Relaxed structures: P31c Si3N4(10-10) on P-43m Cu3TaS4(110)

1 cell of Si3N4(10-10) on 1 of Cu3TaS4(110), with [0001] along [001]; the film is strained by −0.5% and −2.9% in the plane and +1.1% along its normal. The learned potential PET-MAD placed the film on the substrate, for up to three pairs of terminations. DFT then relaxed up to 6 Å on each side of the interface, with the rest of the substrate held and the rest of the film rigid, and the same atoms of each slab alone.

The interface (15 Cu, 48 N, 20 S, 36 Si and 5 Ta atoms), relaxed in r2SCAN+rVV10:
124
Lattice="5.4481 0 0 0 7.7047 0 0 0 53.76" pbc="T T F"
S 4.171 4.212 6.95
Cu 2.97 6 7.401
S 1.366 2.035 8.809
Ta 2.741 3.852 8.765
Cu 0.016 3.923 8.864
S 1.402 5.798 8.951
Cu 2.653 1.918 10.726
S 4.036 3.804 10.681
Cu 2.778 5.724 10.802
S 4.054 7.703 10.801
Cu 0 0 12.68
Ta 2.724 0 12.68
S 1.391 1.885 12.68
S 1.391 5.819 12.68
S 4.057 0 14.566
Cu 2.724 1.926 14.606
S 4.057 3.852 14.647
Cu 2.724 5.779 14.606
S 1.391 1.967 16.533
Cu 0 3.852 16.533
Ta 2.724 3.852 16.533
S 1.391 5.738 16.533
S 4.057 3.852 18.418
S 4.057 0 18.499
Cu 2.724 1.926 18.459
Cu 2.724 5.779 18.459
Cu 0 0 20.385
Ta 2.724 0 20.385
S 1.391 1.885 20.385
S 1.391 5.819 20.385
Cu 2.888 2.104 22.094
S 4.066 0.062 22.263
S 4.016 4.064 22.36
Cu 2.659 5.892 22.5
S 1.428 1.974 23.799
Cu 0.088 3.801 24.04
Ta 2.763 3.7 24.314
S 1.447 5.615 24.594
S 4.339 2.373 25.442
Cu 2.034 5.419 26.692
Si 4.84 2.409 27.453
N 1.026 2.018 27.834
N 1.752 6.915 27.958
Si 2.096 0.786 28.25
N 3.698 1.455 28.234
N 5.033 3.961 28.225
N 2.341 4.527 28.534
Si 1.109 3.439 28.835
Si 3.834 4.328 29.355
Si 2.129 6.214 29.471
Si 3.818 1.432 29.958
N 2.308 0.599 30.118
N 3.733 5.863 30.099
N 1.097 3.016 30.519
N 3.822 3.042 30.537
N 5.117 0.575 30.569
N 0.955 5.79 30.701
Si 4.924 6.637 31.037
Si 1.094 1.381 31.059
Si 1.116 4.333 31.616
Si 3.843 3.328 32.219
N 2.465 4.245 32.658
N 5.205 4.24 32.654
N 4.634 6.847 32.737
N 1.046 1.282 32.791
N 3.738 1.861 33.127
Si 4.967 0.703 33.412
Si 4.963 5.514 33.778
Si 2.241 1.661 33.971
Si 2.241 4.556 34.339
N 1.012 5.714 34.621
N 3.743 5.174 34.937
N 1.91 3.002 35.002
N 2.481 0.391 35.124
N 5.2 0.369 35.098
Si 1.132 7.156 35.556
Si 3.859 0.472 36.144
Si 2.227 2.798 36.688
Si 3.857 5.251 36.663
N 3.729 1.984 36.956
N 2.47 4.418 37.234
N 5.195 4.415 37.296
N 1.137 6.867 37.264
N 3.862 6.865 37.267
N 1.006 1.986 37.576
Si 4.951 2.798 37.844
Si 1.131 5.252 37.867
Si 1.134 0.473 38.387
Si 3.854 7.156 38.973
N 2.473 0.367 39.434
N 5.201 0.395 39.404
N 4.632 3.003 39.528
N 1.019 5.174 39.593
N 3.738 5.713 39.908
Si 4.967 4.556 40.193
Si 4.963 1.662 40.559
Si 2.241 5.514 40.751
Si 2.241 0.703 41.12
N 1.012 1.862 41.402
N 3.743 1.322 41.718
N 1.91 6.854 41.782
N 2.488 4.234 41.852
N 5.195 4.251 41.87
Si 1.127 3.332 42.294
Si 3.836 4.341 42.901
Si 3.817 1.406 43.436
Si 2.193 6.64 43.508
N 3.667 5.773 43.834
N 2.407 0.589 43.957
N 3.81 3.025 43.988
N 1.137 3.058 43.977
N 5.052 0.691 44.339
Si 1.086 1.445 44.504
N 0.996 5.893 44.463
Si 1.133 4.341 45.143
Si 4.791 6.032 45.183
Si 3.889 3.43 45.665
N 5.113 4.456 45.949
Si 4.777 0.672 46.158
N 0.952 1.372 46.312
N 2.325 3.904 46.293
N 4.282 6.896 46.499
N 3.807 1.982 46.664
Si 2.18 2.306 46.833

The strained slab of P31c Si3N4(10-10) alone (48 N and 36 Si atoms), relaxed in r2SCAN+rVV10:
84
Lattice="5.4481 0 0 0 7.7047 0 0 0 33.6" pbc="T T F"
Si 4.918 2.281 7.227
N 1.091 1.96 7.382
N 1.582 6.879 7.535
N 3.69 1.349 7.73
N 5.056 3.876 7.765
Si 2.071 0.657 7.89
N 2.398 4.442 8.101
Si 1.176 3.411 8.384
Si 3.867 4.326 8.912
Si 2.077 6.02 8.861
Si 3.827 1.439 9.541
N 3.724 5.88 9.587
N 2.336 0.683 9.699
N 5.139 0.578 10.099
N 1.089 3.012 10.068
N 3.864 3.048 10.086
N 0.944 5.753 10.2
Si 4.925 6.628 10.538
Si 1.102 1.391 10.62
Si 1.115 4.333 11.154
Si 3.852 3.329 11.768
N 2.47 4.245 12.195
N 5.215 4.229 12.208
N 1.043 1.285 12.341
N 4.651 6.84 12.257
N 3.738 1.857 12.664
Si 4.968 0.699 12.949
Si 4.964 5.511 13.316
Si 2.242 1.657 13.508
Si 2.242 4.552 13.876
N 1.013 5.71 14.159
N 1.911 2.998 14.539
N 3.743 5.17 14.474
N 5.2 0.365 14.636
N 2.481 0.387 14.662
Si 1.132 7.152 15.093
Si 3.86 0.468 15.681
Si 2.228 2.794 16.225
Si 3.857 5.247 16.2
N 3.73 1.98 16.494
N 2.471 4.414 16.772
N 5.196 4.411 16.833
N 1.138 6.863 16.801
N 3.863 6.862 16.805
N 1.007 1.982 17.114
Si 4.951 2.794 17.381
Si 1.131 5.248 17.404
Si 1.135 0.469 17.925
Si 3.854 7.152 18.511
N 5.202 0.391 18.942
N 2.474 0.363 18.971
N 4.633 2.999 19.066
N 1.02 5.17 19.131
N 3.738 5.709 19.445
Si 4.968 4.552 19.73
Si 4.964 1.658 20.097
Si 2.242 5.51 20.289
Si 2.242 0.699 20.657
N 1.013 1.858 20.939
N 3.743 1.318 21.255
N 1.911 6.85 21.32
N 2.489 4.23 21.39
N 5.195 4.247 21.408
Si 1.127 3.328 21.832
Si 3.837 4.337 22.438
Si 3.818 1.402 22.973
Si 2.193 6.636 23.046
N 3.668 5.769 23.371
N 2.408 0.585 23.494
N 3.811 3.021 23.526
N 1.137 3.054 23.514
N 5.053 0.687 23.877
Si 1.086 1.441 24.041
N 0.997 5.889 24.001
Si 1.134 4.337 24.68
Si 4.792 6.028 24.72
Si 3.889 3.426 25.202
N 5.114 4.452 25.486
Si 4.777 0.668 25.696
N 0.952 1.368 25.849
N 2.326 3.9 25.831
N 4.283 6.893 26.036
N 3.808 1.978 26.201
Si 2.181 2.302 26.371

The interface (15 Cu, 48 N, 20 S, 36 Si and 5 Ta atoms), relaxed in r2SCAN+rVV10:
124
Lattice="5.4481 0 0 0 7.7047 0 0 0 53.76" pbc="T T F"
S 4.171 4.212 6.951
Cu 2.97 6 7.402
S 1.366 2.035 8.81
Ta 2.741 3.852 8.766
Cu 0.016 3.923 8.864
S 1.402 5.798 8.952
Cu 2.653 1.918 10.727
S 4.036 3.804 10.682
Cu 2.778 5.724 10.803
S 4.054 7.703 10.801
Cu 0 0 12.681
Ta 2.724 0 12.681
S 1.391 1.885 12.681
S 1.391 5.819 12.681
S 4.057 0 14.566
Cu 2.724 1.926 14.607
S 4.057 3.852 14.648
Cu 2.724 5.779 14.607
S 1.391 1.967 16.533
Cu 0 3.852 16.533
Ta 2.724 3.852 16.533
S 1.391 5.738 16.533
S 4.057 3.852 18.419
S 4.057 0 18.5
Cu 2.724 1.926 18.459
Cu 2.724 5.779 18.459
Cu 0 0 20.386
Ta 2.724 0 20.386
S 1.391 1.885 20.386
S 1.391 5.819 20.386
Cu 2.847 5.64 22.165
S 4.05 0.002 22.281
Cu 2.578 1.929 22.417
S 3.965 3.726 22.362
S 1.421 5.837 23.833
Cu 0.051 4.008 23.876
S 1.208 2.151 24.214
Ta 2.687 3.961 24.424
Cu 3.089 6.632 25.183
S 4.533 5.011 25.832
N 3.317 2.145 26.402
N 1.754 4.429 26.501
N 1.963 7.292 26.663
Si 3.196 0.612 27.037
Si 2.114 2.989 27.135
Si 1.826 5.816 27.497
Si 4.56 4.843 28.07
N 3.832 0.615 28.637
N 3.173 5.668 28.611
N 0.472 5.772 28.556
N 1.984 2.718 28.798
N 4.734 3.356 28.986
Si 3.54 2.17 29.342
Si 3.462 6.978 29.685
Si 0.752 3.18 29.895
Si 0.734 6.079 30.237
N 1.972 7.232 30.531
N 1.076 4.526 30.913
N 4.69 6.698 30.857
N 3.269 1.864 31.019
N 0.519 1.916 31.051
Si 1.87 0.967 31.467
Si 4.594 1.988 32.072
Si 0.769 4.315 32.605
Si 4.588 6.768 32.58
N 4.715 3.502 32.873
N 1.859 0.68 33.181
N 4.582 0.678 33.184
N 0.526 5.935 33.151
N 3.25 5.932 33.213
N 1.99 3.503 33.493
Si 3.494 4.315 33.761
Si 1.865 6.77 33.784
Si 1.862 1.99 34.304
Si 4.591 0.969 34.891
N 3.243 1.912 35.321
N 0.523 1.884 35.351
N 3.812 4.52 35.446
N 1.977 6.691 35.51
N 4.707 7.23 35.825
Si 3.477 6.073 36.11
Si 3.481 3.179 36.476
Si 0.755 7.031 36.669
Si 0.755 2.22 37.037
N 1.984 3.379 37.319
N 4.702 2.839 37.635
N 1.086 0.667 37.7
N 3.245 5.738 37.796
N 0.516 5.761 37.822
Si 1.865 4.821 38.254
Si 4.585 5.841 38.842
Si 0.769 0.463 39.386
Si 4.588 2.916 39.361
N 4.715 7.354 39.654
N 0.526 2.082 39.932
N 3.25 2.08 39.994
N 1.859 4.532 39.961
N 4.582 4.53 39.965
N 1.99 7.356 40.274
Si 3.494 0.462 40.542
Si 1.865 2.917 40.565
Si 1.862 5.842 41.085
Si 4.642 4.802 41.678
N 3.273 5.748 42.06
N 3.818 0.693 42.206
N 0.556 5.733 42.157
N 1.972 2.88 42.302
N 4.8 3.36 42.599
Si 3.504 2.284 42.823
Si 3.484 7.027 43.173
Si 0.793 3.105 43.592
Si 0.767 6.068 43.844
N 2.03 7.21 44.089
N 4.679 6.689 44.328
N 3.252 2.149 44.472
N 0.943 4.524 44.639
N 0.583 1.751 44.789
Si 2.141 0.967 45.024
Si 4.479 2.002 45.696
Si 4.408 6.942 45.994
Si 0.12 4.533 46.197
N 3.455 0.586 46.3
N 4.715 3.264 46.721
N 5.418 6.047 46.881

The strained slab of P31c Si3N4(10-10) alone (48 N and 36 Si atoms), relaxed in r2SCAN+rVV10:
84
Lattice="5.4481 0 0 0 7.7047 0 0 0 34.56" pbc="T T F"
N 2.682 2.251 6.964
N 2.017 7.17 7.108
N 0.743 4.516 7.553
Si 2.834 0.745 7.653
Si 1.688 3.162 7.851
Si 1.763 5.927 8.155
Si 4.878 4.89 8.814
N 3.32 5.676 9.055
N 3.664 0.742 9.202
N 0.533 6.082 9.376
N 1.975 2.919 9.517
N 4.77 3.42 9.742
Si 3.503 2.286 10.007
Si 3.526 7.03 10.255
Si 0.774 3.249 10.672
Si 0.784 6.212 11.028
N 2.085 7.282 11.25
N 4.699 6.809 11.547
N 1.085 4.62 11.643
N 3.303 1.949 11.693
N 0.566 1.968 11.786
Si 1.936 1.024 12.172
Si 4.612 2.055 12.773
Si 0.766 4.388 13.311
Si 4.585 6.841 13.287
N 4.712 3.575 13.58
N 1.856 0.753 13.887
N 4.579 0.751 13.891
N 0.523 6.008 13.858
N 3.247 6.005 13.92
N 1.987 3.576 14.2
Si 3.491 4.388 14.468
Si 1.863 6.843 14.491
Si 1.859 2.063 15.011
Si 4.588 1.042 15.597
N 3.24 1.985 16.028
N 0.52 1.957 16.058
N 3.809 4.593 16.152
N 1.974 6.764 16.217
N 4.704 7.303 16.532
Si 3.474 6.146 16.817
Si 3.478 3.252 17.183
Si 0.752 7.104 17.375
Si 0.752 2.293 17.743
N 1.981 3.452 18.026
N 4.699 2.912 18.341
N 1.083 0.74 18.406
N 0.513 5.834 18.529
N 3.242 5.811 18.503
Si 1.862 4.894 18.961
Si 4.582 5.915 19.549
Si 0.766 0.536 20.092
Si 4.585 2.989 20.067
N 4.712 7.427 20.361
N 0.523 2.155 20.639
N 3.247 2.153 20.7
N 1.856 4.605 20.668
N 4.579 4.603 20.672
N 1.987 7.429 20.981
Si 3.491 0.535 21.248
Si 1.863 2.99 21.272
Si 1.859 5.915 21.792
Si 4.639 4.875 22.385
N 3.27 5.822 22.767
N 3.815 0.766 22.913
N 0.553 5.806 22.863
N 1.969 2.953 23.009
N 4.797 3.433 23.306
Si 3.501 2.357 23.529
Si 3.481 7.1 23.88
Si 0.79 3.178 24.299
Si 0.764 6.141 24.551
N 2.027 7.283 24.796
N 4.676 6.762 25.035
N 3.249 2.222 25.178
N 0.94 4.597 25.346
N 0.58 1.824 25.495
Si 2.138 1.04 25.731
Si 4.476 2.075 26.402
Si 4.405 7.015 26.701
Si 0.117 4.606 26.904
N 3.452 0.659 27.007
N 4.712 3.337 27.428
N 5.415 6.12 27.588
